Relaxed crystal structures

ScAlCrTiO6 (P1), relaxed in r2SCAN+U:
{"group": "P1", "cell": {"a": 5.057, "b": 5.062, "c": 5.405, "alpha": 62.16, "beta": 89.13, "gamma": 60.1}, "sites": [["Sc", "1a", 0, 0, 0], ["Al", "1a", 0.5168, 0.9641, 0.5361], ["Cr", "1a", 0.2111, 0.579, 0.6162], ["Ti", "1a", 0.7183, 0.5555, 0.1474], ["O", "1a", 0.1444, 0.0611, 0.3429], ["O", "1a", 0.3256, 0.0786, 0.8174], ["O", "1a", 0.4313, 0.4362, 0.3407], ["O", "1a", 0.5979, 0.4914, 0.8136], ["O", "1a", 0.8053, 0.7772, 0.3443], ["O", "1a", 0.9106, 0.7612, 0.8244]]}

MnCrTi2O6 (P1), relaxed in r2SCAN+U:
{"group": "P1", "cell": {"a": 5.068, "b": 5.128, "c": 5.481, "alpha": 63.88, "beta": 89.54, "gamma": 61}, "sites": [["Mn", "1a", 0, 0, 0], ["Cr", "1a", 0.7193, 0.562, 0.1331], ["Ti", "1a", 0.221, 0.5649, 0.6326], ["Ti", "1a", 0.5151, 0.9773, 0.5184], ["O", "1a", 0.161, 0.0326, 0.3504], ["O", "1a", 0.3083, 0.117, 0.7979], ["O", "1a", 0.4436, 0.4242, 0.3529], ["O", "1a", 0.58, 0.4961, 0.8246], ["O", "1a", 0.8127, 0.7664, 0.3453], ["O", "1a", 0.9259, 0.7455, 0.824]]}

Mn3Ti5O12 (P1), relaxed in r2SCAN+U:
{"group": "P1", "cell": {"a": 9.732, "b": 5.185, "c": 5.538, "alpha": 88.92, "beta": 50.63, "gamma": 89.43}, "sites": [["Mn", "1a", 0.635, 0.5, 0.135], ["Mn", "1a", 0.6379, -0.0068, 0.6329], ["Mn", "1a", 0.1283, 0.497, 0.6476], ["Ti", "1a", 0.14, -0.0093, 0.1524], ["Ti", "1a", 0.355, 0.0066, 0.3586], ["Ti", "1a", 0.8452, 0.4963, 0.3576], ["Ti", "1a", 0.851, 0.0052, 0.8573], ["Ti", "1a", 0.3444, 0.5029, 0.866], ["O", "1a", 0.774, 0.1922, 0.2042], ["O", "1a", 0.2676, 0.6977, 0.2162], ["O", "1a", 0.382, 0.1704, 0.9783], ["O", "1a", 0.888, 0.6848, 0.9756], ["O", "1a", 0.58, 0.6172, 0.585], ["O", "1a", 0.0907, 0.1185, 0.5644], ["O", "1a", 0.2629, 0.8096, 0.728], ["O", "1a", 0.7698, 0.3005, 0.718], ["O", "1a", 0.5868, 0.8819, 0.0769], ["O", "1a", 0.1021, 0.3583, 0.0598], ["O", "1a", 0.3917, 0.3163, 0.4641], ["O", "1a", 0.9098, 0.8376, 0.4544]]}
